Relaxed surfaces of Ag42Rb5 (Cmmm)

Miller indices refer to the conventional cell with roughly a = 8.2 Å, b = 5.7 Å, c = 49.8 Å. A slab's termination, or an adsorbate's site, needn't be the most stable one. Unless it was free, the lattice is the bulk crystal's, which may come from another functional.

A (110) slab (126 Ag and 15 Rb atoms), relaxed in r2SCAN+rVV10 with the first 94 atoms held:
141
Lattice="4.9854 0 0 0 49.8537 0 0 0 32.3267" pbc="T T F"
Ag 4.145 0 12.643
Ag 1.652 1.441 12.643
Ag 4.145 2.885 12.643
Ag 1.652 4.33 12.643
Ag 4.145 5.771 12.643
Ag 1.652 7.22 12.643
Ag 4.145 8.654 12.643
Ag 1.652 10.116 12.643
Ag 4.145 11.525 12.643
Ag 1.652 13.047 12.643
Ag 4.145 14.364 12.643
Rb 1.652 20.962 12.643
Rb 1.652 28.892 12.643
Ag 4.145 35.49 12.643
Ag 1.652 36.806 12.643
Ag 4.145 38.328 12.643
Ag 1.652 39.738 12.643
Ag 4.145 41.2 12.643
Ag 1.652 42.634 12.643
Ag 4.145 44.082 12.643
Ag 1.652 45.524 12.643
Ag 4.145 46.969 12.643
Ag 1.652 48.412 12.643
Ag 0.811 0 14.99
Ag 3.304 1.442 14.99
Ag 0.811 2.885 14.99
Ag 3.304 4.33 14.99
Ag 0.811 5.771 14.99
Ag 3.304 7.219 14.99
Ag 0.811 8.654 14.99
Ag 3.304 10.109 14.99
Ag 0.811 11.525 14.99
Ag 3.304 13.02 14.99
Ag 0.811 14.364 14.99
Rb 3.304 16.866 14.99
Rb 3.304 24.927 14.99
Rb 3.304 32.988 14.99
Ag 0.811 35.49 14.99
Ag 3.304 36.833 14.99
Ag 0.811 38.328 14.99
Ag 3.304 39.745 14.99
Ag 0.811 41.2 14.99
Ag 3.304 42.635 14.99
Ag 0.811 44.082 14.99
Ag 3.304 45.523 14.99
Ag 0.811 46.969 14.99
Ag 3.304 48.412 14.99
Ag 2.463 0 17.337
Ag 4.956 1.441 17.337
Ag 2.463 2.885 17.337
Ag 4.956 4.33 17.337
Ag 2.463 5.771 17.337
Ag 4.956 7.22 17.337
Ag 2.463 8.654 17.337
Ag 4.956 10.116 17.337
Ag 2.463 11.525 17.337
Ag 4.956 13.047 17.337
Ag 2.463 14.364 17.337
Rb 4.956 20.962 17.337
Rb 4.956 28.892 17.337
Ag 2.463 35.49 17.337
Ag 4.956 36.806 17.337
Ag 2.463 38.328 17.337
Ag 4.956 39.738 17.337
Ag 2.463 41.2 17.337
Ag 4.956 42.634 17.337
Ag 2.463 44.082 17.337
Ag 4.956 45.524 17.337
Ag 2.463 46.969 17.337
Ag 4.956 48.412 17.337
Ag 4.115 0 19.683
Ag 1.623 1.442 19.683
Ag 4.115 2.885 19.683
Ag 1.623 4.33 19.683
Ag 4.115 5.771 19.683
Ag 1.623 7.219 19.683
Ag 4.115 8.654 19.683
Ag 1.623 10.109 19.683
Ag 4.115 11.525 19.683
Ag 1.623 13.02 19.683
Ag 4.115 14.364 19.683
Rb 1.623 16.866 19.683
Rb 1.623 24.927 19.683
Rb 1.623 32.988 19.683
Ag 4.115 35.49 19.683
Ag 1.623 36.833 19.683
Ag 4.115 38.328 19.683
Ag 1.623 39.745 19.683
Ag 4.115 41.2 19.683
Ag 1.623 42.635 19.683
Ag 4.115 44.082 19.683
Ag 1.623 45.523 19.683
Ag 4.115 46.969 19.683
Ag 1.623 48.412 19.683
Ag 0.829 0 7.944
Ag 3.322 1.424 7.941
Ag 0.832 2.85 7.939
Ag 3.33 4.269 7.937
Ag 0.843 5.686 7.935
Ag 3.345 7.112 7.931
Ag 0.863 8.52 7.932
Ag 3.377 9.945 7.928
Ag 0.909 11.318 7.923
Ag 0.909 38.536 7.923
Ag 3.377 39.909 7.928
Ag 0.863 41.334 7.932
Ag 3.345 42.742 7.931
Ag 0.843 44.167 7.935
Ag 3.33 45.585 7.937
Ag 0.832 47.003 7.939
Ag 3.322 48.429 7.941
Ag 3.468 12.79 7.978
Ag 1.006 14.074 8.007
Ag 1.006 35.78 8.007
Ag 3.468 37.064 7.978
Rb 0.115 16.742 10.197
Rb 0.115 33.111 10.197
Ag 2.48 0 10.297
Ag 4.973 1.436 10.3
Ag 2.48 2.869 10.299
Ag 4.974 4.301 10.298
Ag 2.483 5.735 10.298
Ag 4.982 7.171 10.296
Ag 2.496 8.594 10.296
Ag 0.013 10.04 10.3
Ag 2.519 11.44 10.304
Ag 0.063 12.94 10.325
Ag 2.597 14.279 10.288
Ag 2.597 35.575 10.288
Ag 0.063 36.914 10.325
Ag 2.519 38.414 10.304
Ag 0.013 39.813 10.3
Ag 2.496 41.259 10.296
Ag 4.982 42.682 10.296
Ag 2.483 44.119 10.298
Ag 4.974 45.553 10.298
Ag 2.48 46.985 10.299
Ag 4.973 48.418 10.3
Rb 3.371 21.026 21.987
Rb 3.371 28.828 21.987
Rb 0.531 24.927 24.234

A (201) slab (126 Ag and 15 Rb atoms), relaxed in r2SCAN+rVV10 with the first 58 atoms held:
141
Lattice="5.7397 0 0 -2.8699 50.02 0 0 0 28.6026" pbc="T T F"
Ag 0 9.411 11.976
Ag 2.87 9.418 11.977
Ag -1.435 34.873 12.013
Ag 1.435 34.873 12.013
Ag 0 12.313 12.213
Ag 2.87 12.339 12.215
Ag -1.435 37.703 12.244
Ag 1.435 37.703 12.244
Rb 0 16.145 12.527
Ag -1.435 40.564 12.478
Ag 1.435 40.564 12.478
Ag -1.435 43.437 12.713
Ag 1.435 43.437 12.713
Rb 2.87 20.228 12.86
Ag -1.435 46.314 12.949
Ag 1.435 46.314 12.949
Rb 0 24.179 13.184
Ag -1.435 49.189 13.184
Ag 1.435 49.189 13.184
Ag 1.435 2.045 13.419
Ag 4.305 2.045 13.419
Rb 2.87 28.131 13.507
Ag 1.435 4.922 13.654
Ag 4.305 4.922 13.654
Rb 0 32.214 13.841
Ag 1.435 7.795 13.889
Ag 4.305 7.795 13.889
Ag 1.435 10.656 14.123
Ag 4.305 10.656 14.123
Ag 0 36.046 14.154
Ag 2.87 36.019 14.152
Ag 1.435 13.486 14.354
Ag 4.305 13.486 14.354
Ag 0 38.948 14.391
Ag 2.87 38.941 14.391
Ag 0 41.828 14.627
Ag 2.87 41.828 14.627
Ag 0 44.707 14.862
Ag 2.87 44.708 14.862
Ag 0 47.587 15.098
Ag 2.87 47.587 15.098
Ag 0 0.44 15.333
Ag 2.87 0.44 15.333
Ag 0 3.319 15.568
Ag 2.87 3.319 15.568
Ag 0 6.199 15.804
Ag 2.87 6.198 15.803
Ag 0 9.085 16.04
Ag 2.87 9.078 16.039
Ag -1.435 34.541 16.076
Ag 1.435 34.541 16.076
Ag 0 12.007 16.278
Ag 2.87 11.98 16.276
Ag -1.435 37.37 16.307
Ag 1.435 37.37 16.307
Ag -1.435 40.232 16.541
Ag 1.435 40.232 16.541
Rb 2.87 15.813 16.59
Rb 0 11.95 7.27
Ag -1.427 35.476 7.831
Ag 1.428 35.475 7.831
Ag -1.433 38.191 8.206
Ag 1.433 38.191 8.206
Ag -1.434 40.974 8.435
Ag 1.434 40.974 8.435
Ag -1.435 43.805 8.662
Ag 1.435 43.805 8.662
Ag -1.435 46.668 8.896
Ag 1.435 46.668 8.896
Ag -1.435 49.533 9.132
Ag 1.435 49.533 9.132
Rb 2.869 24.042 9.25
Ag 1.435 2.381 9.367
Ag 4.305 2.381 9.367
Rb 0 28.202 9.537
Rb 2.87 32.76 9.54
Ag 1.435 5.255 9.599
Ag 4.305 5.255 9.599
Ag 1.433 8.103 9.818
Ag 4.306 8.103 9.818
Ag 1.454 10.893 10.087
Ag 4.286 10.893 10.087
Ag 0 36.379 10.06
Ag 2.87 36.421 10.055
Ag 1.438 13.653 10.181
Ag 4.301 13.653 10.181
Ag 0 39.321 10.342
Ag 2.87 39.332 10.34
Ag 0 42.197 10.564
Ag 2.87 42.199 10.564
Ag 0 45.061 10.79
Ag 2.87 45.062 10.79
Ag 0 47.927 11.025
Ag 2.87 47.928 11.024
Ag 0 0.781 11.259
Ag 2.87 0.781 11.259
Ag 0 3.654 11.493
Ag 2.87 3.655 11.493
Ag 0 6.528 11.729
Ag 2.87 6.53 11.728
Ag -1.434 43.108 16.784
Ag 1.434 43.108 16.784
Rb 0 20.028 16.874
Ag -1.435 45.985 17.023
Ag 1.434 45.985 17.023
Rb 2.87 24.15 17.187
Ag -1.435 48.851 17.261
Ag 1.435 48.851 17.261
Ag 1.435 1.698 17.492
Ag 4.304 1.698 17.492
Rb 0.001 28.36 17.455
Ag 1.436 4.567 17.725
Ag 4.303 4.567 17.725
Ag 1.437 7.422 17.955
Ag 4.303 7.421 17.955
Ag 1.44 10.264 18.17
Ag 4.3 10.262 18.17
Ag 0 35.779 18.188
Ag 2.87 35.908 18.199
Ag 0 38.64 18.443
Ag 1.431 13.087 18.491
Ag 4.307 13.085 18.487
Ag 2.87 38.706 18.456
Rb 2.871 32.566 18.671
Ag 0 41.503 18.671
Ag 2.87 41.534 18.674
Ag 0 44.376 18.912
Ag 2.87 44.389 18.913
Ag 0 47.247 19.153
Ag 2.87 47.249 19.153
Ag 0 0.097 19.39
Ag 2.87 0.103 19.39
Ag 0 2.949 19.62
Ag 2.87 2.966 19.622
Ag 0 5.789 19.858
Ag 2.87 5.828 19.861
Ag 0 8.596 20.095
Ag 2.87 8.675 20.095
Ag 0.001 11.369 20.302
Ag 2.871 11.512 20.328
Rb -0.043 14.542 21.358

A (100) slab (126 Ag and 15 Rb atoms), relaxed in r2SCAN+rVV10 with the first 47 atoms held:
141
Lattice="5.7397 0 0 0 49.8537 0 0 0 26.0914" pbc="T T F"
Ag 0 1.441 12.027
Ag 2.87 1.442 12.027
Ag 0 4.33 12.027
Ag 2.87 4.33 12.027
Ag 0 7.22 12.027
Ag 2.87 7.219 12.027
Ag 0 10.116 12.027
Ag 2.87 10.109 12.027
Ag 0 13.047 12.027
Ag 2.87 13.02 12.027
Rb 2.87 16.866 12.027
Rb 0 20.962 12.027
Rb 2.87 24.927 12.027
Rb 0 28.892 12.027
Rb 2.87 32.988 12.027
Ag 0 36.806 12.027
Ag 2.87 36.833 12.027
Ag 0 39.738 12.027
Ag 2.87 39.745 12.027
Ag 0 42.634 12.027
Ag 2.87 42.635 12.027
Ag 0 45.524 12.027
Ag 2.87 45.523 12.027
Ag 0 48.412 12.027
Ag 2.87 48.412 12.027
Ag 1.435 0 14.065
Ag 4.305 0 14.065
Ag 1.435 2.885 14.065
Ag 4.305 2.885 14.065
Ag 1.435 5.771 14.065
Ag 4.305 5.771 14.065
Ag 1.435 8.654 14.065
Ag 4.305 8.654 14.065
Ag 1.435 11.525 14.065
Ag 4.305 11.525 14.065
Ag 1.435 14.364 14.065
Ag 4.305 14.364 14.065
Ag 1.435 35.49 14.065
Ag 4.305 35.49 14.065
Ag 1.435 38.328 14.065
Ag 4.305 38.328 14.065
Ag 1.435 41.2 14.065
Ag 4.305 41.2 14.065
Ag 1.435 44.082 14.065
Ag 4.305 44.082 14.065
Ag 1.435 46.969 14.065
Ag 4.305 46.969 14.065
Rb 0 16.087 7.228
Rb 0 33.767 7.228
Ag 0 9.965 7.941
Ag 2.87 10.029 7.946
Ag 2.87 12.865 7.946
Ag 2.87 36.988 7.946
Ag 2.87 39.825 7.946
Ag 0 39.889 7.941
Ag 0 1.435 7.954
Ag 2.87 1.439 7.954
Ag 0 4.297 7.957
Ag 2.87 4.31 7.957
Ag 0 7.147 7.955
Ag 2.87 7.177 7.956
Ag 0 12.75 7.958
Rb 0 24.927 8.049
Ag 0 37.104 7.958
Ag 0 42.707 7.955
Ag 2.87 42.676 7.956
Ag 2.87 45.544 7.957
Ag 0 45.557 7.957
Ag 0 48.418 7.954
Ag 2.87 48.415 7.954
Rb 2.87 20.644 8.089
Rb 2.87 29.209 8.089
Ag 1.434 14.291 9.911
Ag 4.306 14.291 9.911
Ag 1.434 35.563 9.911
Ag 4.306 35.563 9.911
Ag 1.435 0 9.974
Ag 4.305 0 9.974
Ag 1.435 2.872 9.977
Ag 4.304 2.872 9.977
Ag 1.436 5.749 9.979
Ag 4.304 5.749 9.979
Ag 1.436 8.616 9.982
Ag 4.303 8.616 9.982
Ag 1.439 11.46 9.996
Ag 4.301 11.46 9.996
Ag 1.439 38.394 9.996
Ag 4.301 38.394 9.996
Ag 1.436 41.238 9.982
Ag 4.303 41.238 9.982
Ag 1.436 44.105 9.979
Ag 4.304 44.105 9.979
Ag 1.435 46.981 9.977
Ag 4.304 46.981 9.977
Rb 2.87 20.904 15.958
Rb 0 24.927 15.999
Rb 2.87 28.95 15.958
Ag 0 1.439 16.114
Ag 2.87 1.439 16.114
Ag 0 4.311 16.113
Ag 2.87 4.312 16.113
Ag 0 7.181 16.105
Ag 2.87 7.183 16.105
Ag 0 10.055 16.094
Ag 2.87 10.066 16.092
Ag 0 12.977 16.143
Ag 2.87 13.021 16.134
Ag 2.87 36.833 16.134
Ag 0 36.877 16.143
Ag 0 39.799 16.094
Ag 2.87 39.787 16.092
Ag 0 42.673 16.105
Ag 2.87 42.67 16.105
Ag 0 45.543 16.113
Ag 2.87 45.542 16.113
Ag 0 48.415 16.114
Ag 2.87 48.415 16.114
Rb 0 16.651 16.362
Rb 0 33.203 16.362
Ag 1.435 0 18.132
Ag 4.305 0 18.132
Ag 1.435 2.868 18.135
Ag 4.305 2.868 18.135
Ag 1.435 5.736 18.132
Ag 4.305 5.736 18.132
Ag 1.435 8.574 18.127
Ag 4.304 8.574 18.127
Ag 1.437 11.363 18.13
Ag 4.303 11.363 18.13
Ag 1.437 38.491 18.13
Ag 4.303 38.491 18.13
Ag 1.435 41.279 18.127
Ag 4.304 41.279 18.127
Ag 1.435 44.117 18.132
Ag 4.305 44.117 18.132
Ag 1.435 46.985 18.135
Ag 4.305 46.985 18.135
Ag 1.442 14.097 18.286
Ag 4.297 14.097 18.286
Ag 1.442 35.756 18.286
Ag 4.297 35.756 18.286

A (101) slab (126 Ag and 15 Rb atoms), relaxed in r2SCAN+rVV10 with the first 78 atoms held:
141
Lattice="5.7397 0 0 0 50.5159 0 0 0 30.9981" pbc="T T F"
Rb 0 23.284 12.28
Ag 1.435 36.839 12.431
Ag 4.305 36.839 12.431
Ag 0 49.965 12.513
Ag 2.87 49.965 12.513
Ag 1.435 12.531 12.587
Ag 4.305 12.531 12.587
Rb 2.87 27.197 12.92
Ag 1.435 39.672 12.895
Ag 4.305 39.672 12.895
Ag 0 2.299 12.979
Ag 2.87 2.3 12.979
Ag 0 5.151 13.445
Ag 2.87 5.151 13.445
Ag 1.435 42.517 13.36
Ag 4.305 42.517 13.36
Rb 0 31.24 13.581
Ag 1.435 45.366 13.826
Ag 4.305 45.366 13.826
Ag 0 8.009 13.913
Ag 2.87 8.002 13.911
Ag 0 35.034 14.202
Ag 2.87 35.008 14.197
Ag 1.435 48.213 14.291
Ag 4.305 48.213 14.291
Ag 0 10.902 14.386
Ag 2.87 10.876 14.381
Ag 0 37.908 14.671
Ag 2.87 37.901 14.67
Ag 1.435 0.544 14.757
Ag 4.305 0.544 14.757
Rb 2.87 14.671 15.002
Ag 0 40.76 15.138
Ag 2.87 40.759 15.138
Ag 1.435 3.393 15.223
Ag 4.305 3.393 15.223
Ag 0 43.611 15.604
Ag 2.87 43.611 15.604
Ag 1.435 6.238 15.688
Ag 4.305 6.238 15.688
Rb 0 18.713 15.663
Ag 1.435 33.379 15.996
Ag 4.305 33.379 15.996
Ag 0 46.461 16.07
Ag 2.87 46.462 16.07
Ag 1.435 9.071 16.152
Ag 4.305 9.071 16.152
Rb 2.87 22.626 16.303
Ag 1.435 36.181 16.454
Ag 4.305 36.181 16.454
Ag 0 49.307 16.536
Ag 2.87 49.307 16.536
Ag 1.435 11.873 16.61
Ag 4.305 11.873 16.61
Rb 0 26.539 16.943
Ag 1.435 39.015 16.918
Ag 4.305 39.015 16.918
Ag 0 1.642 17.002
Ag 2.87 1.641 17.002
Ag 1.435 41.86 17.383
Ag 4.305 41.86 17.383
Ag 0 4.493 17.468
Ag 2.87 4.493 17.468
Rb 2.87 30.582 17.604
Ag 1.435 44.708 17.849
Ag 4.305 44.708 17.849
Ag 0 7.344 17.934
Ag 2.87 7.351 17.936
Ag 0 34.35 18.22
Ag 2.87 34.376 18.225
Ag 1.435 47.555 18.315
Ag 4.305 47.555 18.315
Ag 0 10.218 18.404
Ag 2.87 10.244 18.409
Ag 0 37.243 18.693
Ag 2.87 37.25 18.695
Ag 1.435 50.402 18.78
Ag 4.305 50.402 18.78
Ag 1.427 35.022 7.809
Ag 4.313 35.022 7.809
Ag 1.433 37.691 8.424
Ag 4.307 37.691 8.424
Ag 1.434 40.429 8.894
Ag 4.305 40.429 8.894
Rb 2.87 32.205 9.272
Ag 1.435 43.222 9.352
Ag 4.305 43.222 9.352
Ag 1.435 46.05 9.814
Ag 4.305 46.05 9.814
Ag 0 35.731 10.11
Ag 2.87 35.776 10.11
Ag 1.435 48.884 10.285
Ag 4.305 48.884 10.285
Ag 0 38.615 10.661
Ag 2.87 38.628 10.661
Ag 1.435 1.204 10.759
Ag 4.305 1.204 10.759
Ag 0 41.458 11.119
Ag 2.87 41.462 11.119
Ag 1.435 4.055 11.227
Ag 4.305 4.055 11.227
Ag 0 44.293 11.575
Ag 2.87 44.295 11.575
Ag 1.435 6.895 11.691
Ag 4.305 6.895 11.691
Rb 2.87 18.779 11.695
Ag 1.436 34.085 11.929
Ag 4.304 34.085 11.929
Ag 0 47.127 12.038
Ag 2.87 47.128 12.038
Ag 1.433 9.714 12.164
Ag 4.306 9.714 12.164
Ag 0 40.102 19.135
Ag 2.87 40.104 19.135
Rb 0 13.885 19.181
Ag 1.433 2.713 19.251
Ag 4.306 2.713 19.251
Rb 2.87 18.106 19.639
Ag 0 42.954 19.603
Ag 2.87 42.954 19.603
Ag 1.433 5.535 19.711
Ag 4.307 5.535 19.711
Ag 0 45.801 20.069
Ag 2.87 45.797 20.068
Ag 1.43 8.337 20.16
Ag 4.31 8.337 20.16
Rb 0 22.192 20.284
Ag 0 48.648 20.536
Ag 2.87 48.639 20.536
Ag 1.444 11.092 20.733
Ag 4.296 11.092 20.733
Rb 2.87 26.267 20.883
Ag 2.87 0.942 21.011
Ag 0 0.962 21.013
Ag 2.87 3.745 21.477
Ag 0 3.79 21.483
Ag 2.87 6.508 21.947
Ag 0 6.596 21.954
Ag 2.87 9.234 22.398
Ag 0 9.384 22.436
Rb 2.87 12.291 23.734
